Relaxed crystal structures

SrIr2Sn2 (P4/nmm), relaxed in r2SCAN+rVV10:
{"group": "P4/nmm", "origin": 2, "cell": {"a": 4.484, "c": 10.919}, "sites": [["Sr", "2c", 0.25, 0.25, 0.2436], ["Ir", "2a", 0.75, 0.25, 0], ["Ir", "2c", 0.25, 0.25, 0.6308], ["Sn", "2b", 0.75, 0.25, 0.5], ["Sn", "2c", 0.25, 0.25, 0.8722]]}

SrRh2Sn2 (P4/nmm), relaxed in r2SCAN+rVV10:
{"group": "P4/nmm", "origin": 2, "cell": {"a": 4.517, "c": 10.725}, "sites": [["Sr", "2c", 0.25, 0.25, 0.2449], ["Rh", "2a", 0.75, 0.25, 0], ["Rh", "2c", 0.25, 0.25, 0.6301], ["Sn", "2b", 0.75, 0.25, 0.5], ["Sn", "2c", 0.25, 0.25, 0.8748]]}

BaCu2Sn2 (C2/m), relaxed in vdW-DF-cx:
{"group": "C2/m", "cell": {"a": 11.533, "b": 4.368, "c": 4.873, "beta": 108.22}, "sites": [["Ba", "2a", 0, 0, 0], ["Cu", "4i", 0.257, 0, 0.8589], ["Sn", "4i", 0.3502, 0, 0.4249]]}

Ba2Sn2Bi (P4/mbm), relaxed in r2SCAN+rVV10:
{"group": "P4/mbm", "cell": {"a": 8.432, "c": 5.157}, "sites": [["Ba", "4h", 0.1784, 0.6784, 0.5], ["Sn", "4g", 0.3794, 0.8794, 0], ["Bi", "2a", 0, 0, 0]]}

Tm2RuSn2 (C2/m), relaxed in r2SCAN+rVV10:
{"group": "C2/m", "cell": {"a": 10.747, "b": 4.362, "c": 10.819, "beta": 115.03}, "sites": [["Tm", "4i", 0.003, 0, 0.1708], ["Tm", "4i", 0.1846, 0, 0.6294], ["Ru", "4i", 0.2818, 0, 0.1732], ["Sn", "4i", 0.3441, 0, 0.9495], ["Sn", "4i", 0.4659, 0, 0.6148]]}

RuIn2Sn2 (C2/m), relaxed in r2SCAN+rVV10:
{"group": "C2/m", "cell": {"a": 9.709, "b": 4.004, "c": 12.502, "beta": 110.53}, "sites": [["In", "4i", 0.0151, 0, 0.1865], ["In", "4i", 0.2216, 0, 0.6763], ["Ru", "4i", 0.299, 0, 0.1785], ["Sn", "4i", 0.3429, 0, 0.966], ["Sn", "4i", 0.4708, 0, 0.6048]]}

Na2Sn2Bi (Cmmm), relaxed in r2SCAN+rVV10:
{"group": "Cmmm", "cell": {"a": 4.956, "b": 16.415, "c": 3.301}, "sites": [["Na", "4i", 0, 0.1046, 0], ["Sn", "4j", 0, 0.3003, 0.5], ["Bi", "2c", 0.5, 0, 0.5]]}

Ca2Sn2Bi (Cmmm), no spin, relaxed in r2SCAN+rVV10:
{"group": "Cmmm", "cell": {"a": 4.407, "b": 18.173, "c": 3.622}, "sites": [["Ca", "4i", 0, 0.1057, 0], ["Sn", "4j", 0, 0.3026, 0.5], ["Bi", "2c", 0.5, 0, 0.5]]}

Ca2Sn2Bi (Cmmm), no spin, relaxed in r2SCAN+rVV10:
{"group": "Cmmm", "cell": {"a": 4.378, "b": 15.825, "c": 4.33}, "sites": [["Ca", "4i", 0, 0.121, 0], ["Sn", "4j", 0, 0.3059, 0.5], ["Bi", "2c", 0.5, 0, 0.5]]}

SrIr2Sn2 (P4/nmm), relaxed in LDA:
{"group": "P4/nmm", "origin": 2, "cell": {"a": 4.431, "c": 10.85}, "sites": [["Sr", "2c", 0.25, 0.25, 0.2429], ["Ir", "2a", 0.75, 0.25, 0], ["Ir", "2c", 0.25, 0.25, 0.6312], ["Sn", "2b", 0.75, 0.25, 0.5], ["Sn", "2c", 0.25, 0.25, 0.8714]]}

SrIrSn2 (Cmcm), no spin, relaxed in r2SCAN+rVV10:
{"group": "Cmcm", "cell": {"a": 4.362, "b": 11.518, "c": 7.612}, "sites": [["Sr", "4c", 0, 0.4391, 0.25], ["Ir", "4c", 0, 0.7149, 0.25], ["Sn", "8f", 0, 0.1543, 0.05]]}
